Relaxed structures from a DFT study of interstitial Fe at the 90° Shockley partial in Si (Fd-3m)

They can include metastable forms and reference structures, such as a clean host or a free molecule. Learned potentials proposed many of the starting structures, and made any amorphous part.

The defect in the dipole's cell (FeSi576, charge +1, net moment 3 μB), relaxed in r2SCAN:
577
Lattice="18.8433 -18.9121 -0.0004 21.0148 18.9121 -0.0003 0 0 15.3992" pbc="T T T"
Si 23.084 -12.992 0.045
Si 18.673 -12.201 0.041
Si 25.256 -12.158 0.036
Si 11.931 -9.846 0.034
Si 14.17 -9.047 0.001
Si 9.706 -5.785 0.049
Si 30.722 5.799 0.047
Si 26.257 9.06 0
Si 28.496 9.861 0.034
Si 15.17 12.169 0.035
Si 21.754 12.213 0.041
Si 17.342 13.002 0.044
Si 21.009 -16.151 0.105
Si 16.557 -15.347 0.096
Si 16.457 -12.988 0.051
Si 7.476 -6.653 0.054
Si 9.695 -3.37 0.069
Si 31.778 -2.886 0.126
Si 5.067 -2.747 0.111
Si 35.36 2.759 0.11
Si 8.647 2.898 0.128
Si 30.734 3.384 0.068
Si 4.342 3.568 0.103
Si 32.952 6.667 0.053
Si 23.969 12.999 0.05
Si 17.243 15.355 0.103
Si 23.871 15.359 0.096
Si 19.42 16.162 0.105
Si 37.946 -0.392 0.196
Si 2.481 0.403 0.198
Si 4.738 -0.392 0.264
Si 35.689 0.403 0.261
Si 31.338 -0.608 0.53
Si 9.089 0.619 0.534
Si 29.067 -0.62 1.413
Si 11.358 0.629 1.422
Si 15.741 -0.396 1.687
Si 22.413 -0.388 1.747
Si 18.004 0.395 1.748
Si 24.675 0.403 1.685
Si 26.37 -5.924 1.84
Si 26.433 -3.585 1.799
Si 13.148 -3.472 1.823
Si 19.899 -3.542 1.823
Si 28.648 -2.898 1.781
Si 15.448 -2.741 1.816
Si 22.135 -2.737 1.811
Si 18.284 2.744 1.811
Si 24.985 2.746 1.799
Si 11.776 2.91 1.781
Si 27.28 3.488 1.819
Si 13.991 3.597 1.797
Si 20.521 3.553 1.819
Si 14.053 5.936 1.839
Si 15.296 -9.837 1.93
Si 21.947 -9.844 1.916
Si 28.521 -9.798 1.861
Si 17.527 -9.054 1.917
Si 24.143 -9.038 1.905
Si 30.738 -6.783 1.858
Si 17.559 -6.691 1.874
Si 24.165 -6.694 1.862
Si 13.085 -5.853 1.879
Si 19.792 -5.901 1.864
Si 20.63 5.911 1.863
Si 27.343 5.867 1.876
Si 16.258 6.705 1.861
Si 22.862 6.704 1.87
Si 9.686 6.798 1.857
Si 16.281 9.049 1.904
Si 22.899 9.067 1.917
Si 11.903 9.812 1.863
Si 25.131 9.849 1.929
Si 18.477 9.855 1.915
Si 17.698 -16.141 2.027
Si 19.895 -15.348 2.021
Si 13.094 -13.014 1.983
Si 19.788 -12.993 1.972
Si 15.321 -12.207 1.97
Si 21.985 -12.198 1.963
Si 10.816 -9.022 1.96
Si 10.828 -6.618 1.961
Si 32.917 -5.981 1.965
Si 6.319 -5.885 1.984
Si 32.86 -3.649 2.038
Si 6.245 -3.512 2.023
Si 34.989 -2.758 2.037
Si 8.465 -2.648 2.03
Si 31.963 2.661 2.028
Si 5.439 2.769 2.039
Si 34.184 3.527 2.022
Si 7.567 3.661 2.04
Si 7.508 5.992 1.967
Si 29.6 6.633 1.959
Si 29.612 9.038 1.96
Si 18.442 12.209 1.962
Si 25.107 12.22 1.969
Si 20.639 13.004 1.972
Si 20.535 15.36 2.022
Si 22.731 16.153 2.029
Si 1.411 -0.399 2.116
Si 39.017 0.411 2.115
Si 34.625 -0.411 2.21
Si 5.805 0.422 2.213
Si 8.085 -0.31 2.393
Si 32.346 0.325 2.386
Si 12.371 -0.304 3.416
Si 28.05 0.313 3.405
Si 25.76 -0.396 3.581
Si 14.665 0.407 3.586
Si 29.652 -3.739 3.734
Si 16.55 -3.539 3.747
Si 23.201 -3.531 3.739
Si 18.812 -2.753 3.743
Si 25.423 -2.738 3.715
Si 12.024 -2.645 3.739
Si 19.078 -0.402 3.679
Si 21.334 0.406 3.676
Si 28.403 2.649 3.735
Si 14.995 2.75 3.714
Si 21.602 2.756 3.743
Si 17.217 3.541 3.737
Si 23.86 3.566 3.704
Si 10.774 3.758 3.732
Si 18.639 -9.841 3.847
Si 25.226 -9.825 3.834
Si 27.423 -9.051 3.789
Si 20.854 -9.049 3.836
Si 14.198 -6.666 3.808
Si 20.884 -6.69 3.793
Si 27.427 -6.731 3.767
Si 29.644 -6.046 3.772
Si 16.452 -5.902 3.793
Si 23.099 -5.888 3.782
Si 17.323 5.897 3.781
Si 23.975 5.926 3.793
Si 10.78 6.063 3.77
Si 12.998 6.741 3.768
Si 19.537 6.702 3.792
Si 26.231 6.68 3.806
Si 13.002 9.061 3.788
Si 19.57 9.06 3.835
Si 15.198 9.836 3.834
Si 21.785 9.853 3.846
Si 16.562 -15.347 3.944
Si 16.459 -12.987 3.9
Si 23.084 -12.992 3.894
Si 18.674 -12.201 3.891
Si 25.256 -12.158 3.885
Si 11.931 -9.846 3.884
Si 14.171 -9.047 3.85
Si 7.476 -6.652 3.904
Si 9.706 -5.785 3.898
Si 9.695 -3.369 3.919
Si 30.733 3.384 3.917
Si 30.722 5.8 3.896
Si 32.953 6.667 3.902
Si 26.258 9.062 3.851
Si 28.497 9.861 3.883
Si 15.17 12.17 3.884
Si 21.754 12.213 3.891
Si 17.342 13.002 3.894
Si 23.969 13 3.899
Si 23.871 15.36 3.946
Si 21.008 -16.151 3.955
Si 31.78 -2.884 3.975
Si 5.067 -2.747 3.961
Si 37.948 -0.393 4.046
Si 2.481 0.403 4.048
Si 35.367 2.759 3.956
Si 8.648 2.898 3.977
Si 4.341 3.568 3.953
Si 17.244 15.354 3.952
Si 19.42 16.162 3.955
Si 4.738 -0.392 4.114
Si 35.691 0.403 4.111
Si 31.344 -0.603 4.375
Si 9.089 0.619 4.383
Si 29.068 -0.606 5.26
Si 11.359 0.629 5.272
Si 15.738 -0.396 5.535
Si 24.655 0.382 5.527
Si 26.445 -3.59 5.637
Si 28.654 -2.89 5.639
Si 22.391 -0.394 5.603
Si 17.999 0.395 5.595
Si 24.925 2.762 5.634
Si 11.776 2.91 5.631
Si 13.99 3.597 5.648
Si 28.521 -9.798 5.711
Si 30.739 -6.787 5.706
Si 17.558 -6.692 5.724
Si 24.165 -6.694 5.711
Si 13.085 -5.853 5.728
Si 19.791 -5.903 5.714
Si 26.372 -5.929 5.688
Si 13.147 -3.473 5.672
Si 19.896 -3.545 5.674
Si 15.447 -2.741 5.665
Si 22.133 -2.743 5.661
Si 18.279 2.744 5.659
Si 27.307 3.494 5.679
Si 20.514 3.554 5.668
Si 14.052 5.935 5.689
Si 20.627 5.912 5.713
Si 27.339 5.875 5.735
Si 16.258 6.705 5.711
Si 22.859 6.704 5.722
Si 9.686 6.798 5.707
Si 11.904 9.809 5.711
Si 13.097 -13.013 5.832
Si 19.788 -12.993 5.822
Si 15.323 -12.207 5.819
Si 21.985 -12.198 5.813
Si 15.296 -9.836 5.78
Si 21.948 -9.844 5.766
Si 17.528 -9.054 5.767
Si 10.817 -9.022 5.81
Si 24.144 -9.038 5.754
Si 10.827 -6.618 5.811
Si 32.918 -5.981 5.815
Si 6.319 -5.884 5.834
Si 7.508 5.992 5.816
Si 29.601 6.633 5.809
Si 16.281 9.049 5.754
Si 29.612 9.039 5.81
Si 22.898 9.068 5.767
Si 18.477 9.855 5.765
Si 25.129 9.852 5.778
Si 18.442 12.209 5.812
Si 25.106 12.222 5.819
Si 20.639 13.004 5.822
Si 17.698 -16.142 5.878
Si 19.894 -15.348 5.872
Si 32.86 -3.649 5.888
Si 6.245 -3.512 5.873
Si 34.989 -2.759 5.887
Si 8.466 -2.647 5.88
Si 31.981 2.656 5.865
Si 5.439 2.769 5.888
Si 34.197 3.528 5.868
Si 7.567 3.661 5.89
Si 20.535 15.36 5.872
Si 22.731 16.153 5.878
Si 1.411 -0.399 5.966
Si 39.017 0.41 5.965
Si 34.626 -0.413 6.06
Si 5.805 0.422 6.062
Si 8.085 -0.31 6.243
Si 32.346 0.32 6.238
Si 12.372 -0.304 7.266
Si 28.074 0.351 7.254
Si 25.702 -0.456 7.449
Si 14.665 0.406 7.436
Si 19.064 -0.404 7.529
Si 21.314 0.403 7.527
Fe 26.114 1.914 7.513
Si 27.423 -9.051 7.639
Si 20.883 -6.692 7.644
Si 27.427 -6.731 7.619
Si 29.646 -6.054 7.62
Si 16.452 -5.902 7.643
Si 23.1 -5.893 7.633
Si 29.656 -3.749 7.583
Si 16.547 -3.54 7.597
Si 23.195 -3.536 7.592
Si 18.807 -2.755 7.593
Si 25.438 -2.798 7.574
Si 12.024 -2.645 7.589
Si 14.996 2.75 7.565
Si 21.581 2.749 7.592
Si 28.503 2.718 7.583
Si 17.218 3.541 7.589
Si 23.827 3.566 7.592
Si 10.773 3.758 7.582
Si 17.322 5.897 7.631
Si 23.973 5.927 7.643
Si 10.78 6.063 7.62
Si 12.998 6.741 7.618
Si 19.536 6.702 7.642
Si 13.002 9.061 7.638
Si 23.083 -12.992 7.744
Si 18.673 -12.202 7.741
Si 25.256 -12.159 7.735
Si 11.934 -9.841 7.734
Si 18.639 -9.842 7.697
Si 25.226 -9.825 7.684
Si 20.854 -9.05 7.686
Si 14.173 -9.045 7.701
Si 14.197 -6.665 7.658
Si 9.706 -5.785 7.748
Si 30.73 5.817 7.748
Si 26.224 6.69 7.656
Si 19.57 9.061 7.685
Si 26.255 9.069 7.7
Si 15.198 9.836 7.684
Si 21.784 9.854 7.696
Si 28.496 9.862 7.734
Si 15.17 12.17 7.734
Si 21.754 12.214 7.74
Si 17.343 13.002 7.744
Si 23.969 13.001 7.75
Si 21.008 -16.151 7.805
Si 16.56 -15.348 7.795
Si 16.458 -12.988 7.75
Si 7.475 -6.651 7.753
Si 9.695 -3.369 7.769
Si 31.781 -2.887 7.826
Si 5.067 -2.747 7.811
Si 35.365 2.757 7.81
Si 8.647 2.897 7.827
Si 30.819 3.408 7.776
Si 4.341 3.568 7.803
Si 32.963 6.674 7.753
Si 17.244 15.354 7.802
Si 23.87 15.36 7.796
Si 19.42 16.162 7.805
Si 37.947 -0.393 7.897
Si 2.481 0.403 7.898
Si 4.738 -0.391 7.964
Si 35.689 0.401 7.962
Si 31.327 -0.608 8.22
Si 9.089 0.619 8.233
Si 29.05 -0.614 9.114
Si 11.359 0.629 9.122
Si 15.738 -0.396 9.387
Si 22.376 -0.393 9.447
Si 24.635 0.383 9.412
Si 26.371 -5.938 9.543
Si 26.442 -3.601 9.52
Si 13.146 -3.473 9.522
Si 19.893 -3.545 9.522
Si 28.65 -2.902 9.48
Si 15.447 -2.742 9.516
Si 22.13 -2.743 9.514
Si 17.999 0.395 9.45
Si 18.279 2.744 9.511
Si 24.933 2.745 9.522
Si 11.776 2.91 9.481
Si 27.299 3.49 9.503
Si 13.99 3.597 9.498
Si 20.514 3.554 9.525
Si 14.052 5.935 9.539
Si 15.296 -9.836 9.63
Si 21.947 -9.846 9.616
Si 28.521 -9.798 9.562
Si 17.528 -9.055 9.617
Si 24.143 -9.041 9.605
Si 30.74 -6.788 9.557
Si 17.557 -6.692 9.574
Si 24.163 -6.697 9.564
Si 13.084 -5.854 9.579
Si 19.791 -5.904 9.564
Si 20.627 5.912 9.562
Si 27.333 5.872 9.57
Si 16.258 6.705 9.561
Si 22.859 6.705 9.574
Si 9.686 6.798 9.557
Si 16.281 9.049 9.604
Si 22.897 9.069 9.616
Si 11.904 9.808 9.562
Si 18.476 9.855 9.615
Si 25.129 9.852 9.631
Si 17.698 -16.142 9.729
Si 19.894 -15.349 9.722
Si 13.097 -13.012 9.686
Si 19.787 -12.994 9.672
Si 15.323 -12.207 9.67
Si 21.985 -12.199 9.663
Si 10.815 -9.024 9.66
Si 10.826 -6.619 9.661
Si 32.918 -5.981 9.665
Si 6.318 -5.884 9.684
Si 32.86 -3.65 9.74
Si 6.245 -3.512 9.723
Si 34.99 -2.761 9.737
Si 8.466 -2.647 9.73
Si 31.984 2.655 9.75
Si 5.439 2.769 9.739
Si 34.199 3.529 9.726
Si 7.567 3.661 9.74
Si 7.508 5.992 9.666
Si 29.598 6.63 9.662
Si 29.609 9.037 9.66
Si 18.441 12.209 9.662
Si 25.106 12.223 9.669
Si 20.639 13.004 9.672
Si 20.534 15.36 9.722
Si 22.731 16.153 9.728
Si 1.411 -0.399 9.816
Si 39.017 0.41 9.815
Si 34.619 -0.416 9.908
Si 5.805 0.422 9.912
Si 8.085 -0.31 10.093
Si 32.335 0.313 10.087
Si 12.371 -0.304 11.117
Si 28.044 0.311 11.113
Si 25.756 -0.397 11.295
Si 14.665 0.407 11.288
Si 29.654 -3.745 11.434
Si 16.549 -3.54 11.447
Si 23.198 -3.532 11.442
Si 18.81 -2.752 11.445
Si 25.419 -2.74 11.42
Si 12.024 -2.645 11.439
Si 19.073 -0.401 11.382
Si 21.327 0.408 11.386
Si 28.399 2.647 11.433
Si 14.995 2.75 11.415
Si 21.607 2.758 11.439
Si 17.217 3.541 11.44
Si 10.774 3.758 11.432
Si 18.639 -9.842 11.547
Si 25.226 -9.826 11.535
Si 27.424 -9.054 11.49
Si 20.854 -9.05 11.536
Si 14.197 -6.666 11.508
Si 20.883 -6.691 11.494
Si 27.428 -6.734 11.473
Si 29.645 -6.051 11.468
Si 16.452 -5.902 11.494
Si 23.098 -5.889 11.483
Si 23.869 3.565 11.47
Si 17.322 5.897 11.481
Si 23.974 5.926 11.492
Si 10.78 6.063 11.47
Si 12.998 6.74 11.469
Si 19.537 6.702 11.493
Si 26.229 6.681 11.508
Si 13.002 9.06 11.489
Si 19.57 9.06 11.535
Si 26.258 9.063 11.549
Si 15.198 9.836 11.534
Si 21.785 9.854 11.547
Si 16.562 -15.347 11.647
Si 16.459 -12.988 11.601
Si 23.083 -12.992 11.594
Si 18.674 -12.201 11.591
Si 25.256 -12.159 11.585
Si 11.931 -9.847 11.584
Si 14.17 -9.047 11.551
Si 7.476 -6.652 11.603
Si 9.706 -5.785 11.598
Si 9.695 -3.369 11.619
Si 30.73 3.384 11.618
Si 30.72 5.799 11.598
Si 32.952 6.667 11.603
Si 28.496 9.862 11.584
Si 15.17 12.169 11.584
Si 21.754 12.214 11.591
Si 17.342 13.002 11.594
Si 23.969 13 11.6
Si 23.87 15.36 11.646
Si 21.008 -16.152 11.655
Si 31.78 -2.886 11.677
Si 5.067 -2.747 11.661
Si 37.944 -0.393 11.745
Si 2.481 0.403 11.748
Si 35.367 2.758 11.664
Si 8.647 2.898 11.677
Si 4.341 3.568 11.653
Si 17.244 15.354 11.653
Si 19.42 16.162 11.655
Si 4.738 -0.392 11.813
Si 35.686 0.401 11.81
Si 31.334 -0.609 12.081
Si 9.089 0.619 12.083
Si 29.062 -0.619 12.968
Si 11.359 0.629 12.972
Si 15.74 -0.396 13.237
Si 24.674 0.404 13.241
Si 28.646 -2.9 13.331
Si 22.412 -0.389 13.299
Si 18.001 0.396 13.3
Si 11.776 2.91 13.332
Si 13.99 3.597 13.349
Si 28.521 -9.799 13.413
Si 30.739 -6.786 13.406
Si 17.558 -6.692 13.424
Si 24.164 -6.695 13.413
Si 13.085 -5.853 13.428
Si 19.791 -5.901 13.414
Si 26.369 -5.926 13.389
Si 26.433 -3.587 13.351
Si 13.147 -3.473 13.372
Si 19.898 -3.543 13.373
Si 15.448 -2.741 13.366
Si 22.133 -2.737 13.363
Si 18.286 2.744 13.358
Si 24.983 2.747 13.371
Si 27.279 3.487 13.368
Si 20.523 3.553 13.371
Si 14.053 5.936 13.389
Si 20.63 5.912 13.412
Si 27.343 5.867 13.427
Si 16.258 6.705 13.412
Si 22.861 6.705 13.425
Si 9.686 6.797 13.408
Si 11.904 9.81 13.411
Si 13.094 -13.015 13.534
Si 19.787 -12.993 13.522
Si 15.321 -12.208 13.519
Si 21.985 -12.199 13.513
Si 15.295 -9.837 13.48
Si 21.947 -9.845 13.466
Si 17.527 -9.054 13.467
Si 10.816 -9.022 13.51
Si 24.143 -9.039 13.455
Si 10.827 -6.618 13.511
Si 32.918 -5.982 13.515
Si 6.319 -5.885 13.534
Si 7.508 5.992 13.516
Si 29.6 6.633 13.511
Si 16.281 9.049 13.454
Si 29.612 9.037 13.51
Si 22.899 9.068 13.466
Si 25.131 9.85 13.479
Si 18.477 9.855 13.466
Si 18.441 12.209 13.513
Si 25.107 12.221 13.519
Si 20.639 13.004 13.522
Si 17.698 -16.142 13.579
Si 19.894 -15.349 13.572
Si 32.86 -3.65 13.589
Si 6.245 -3.512 13.573
Si 34.989 -2.758 13.587
Si 8.466 -2.648 13.58
Si 31.962 2.659 13.579
Si 5.439 2.769 13.588
Si 34.183 3.526 13.571
Si 7.567 3.661 13.59
Si 20.535 15.36 13.572
Si 22.731 16.153 13.579
Si 1.41 -0.4 13.665
Si 39.016 0.41 13.664
Si 34.621 -0.412 13.76
Si 5.805 0.422 13.762
Si 8.085 -0.31 13.943
Si 32.341 0.322 13.939
Si 12.372 -0.304 14.967
Si 28.048 0.317 14.962
Si 25.756 -0.398 15.137
Si 14.666 0.406 15.137
Si 19.08 -0.4 15.229
Si 21.335 0.408 15.229
Si 27.422 -9.049 15.339
Si 20.884 -6.691 15.343
Si 27.426 -6.728 15.319
Si 29.644 -6.051 15.319
Si 16.452 -5.902 15.343
Si 23.098 -5.888 15.332
Si 29.652 -3.747 15.282
Si 16.55 -3.539 15.297
Si 23.202 -3.531 15.29
Si 18.812 -2.751 15.294
Si 25.424 -2.741 15.266
Si 12.024 -2.645 15.289
Si 14.998 2.749 15.264
Si 28.406 2.656 15.285
Si 21.609 2.759 15.291
Si 17.222 3.541 15.288
Si 23.868 3.553 15.291
Si 10.773 3.758 15.282
Si 17.324 5.897 15.331
Si 23.973 5.915 15.342
Si 10.78 6.062 15.32
Si 12.998 6.742 15.318
Si 19.538 6.701 15.342
Si 13.001 9.063 15.339
Si 18.639 -9.842 15.397
Si 25.226 -9.825 15.384
Si 20.854 -9.049 15.386
Si 14.198 -6.666 15.358
Si 26.227 6.679 15.356
Si 19.571 9.06 15.385
Si 15.198 9.836 15.384
Si 21.785 9.853 15.396
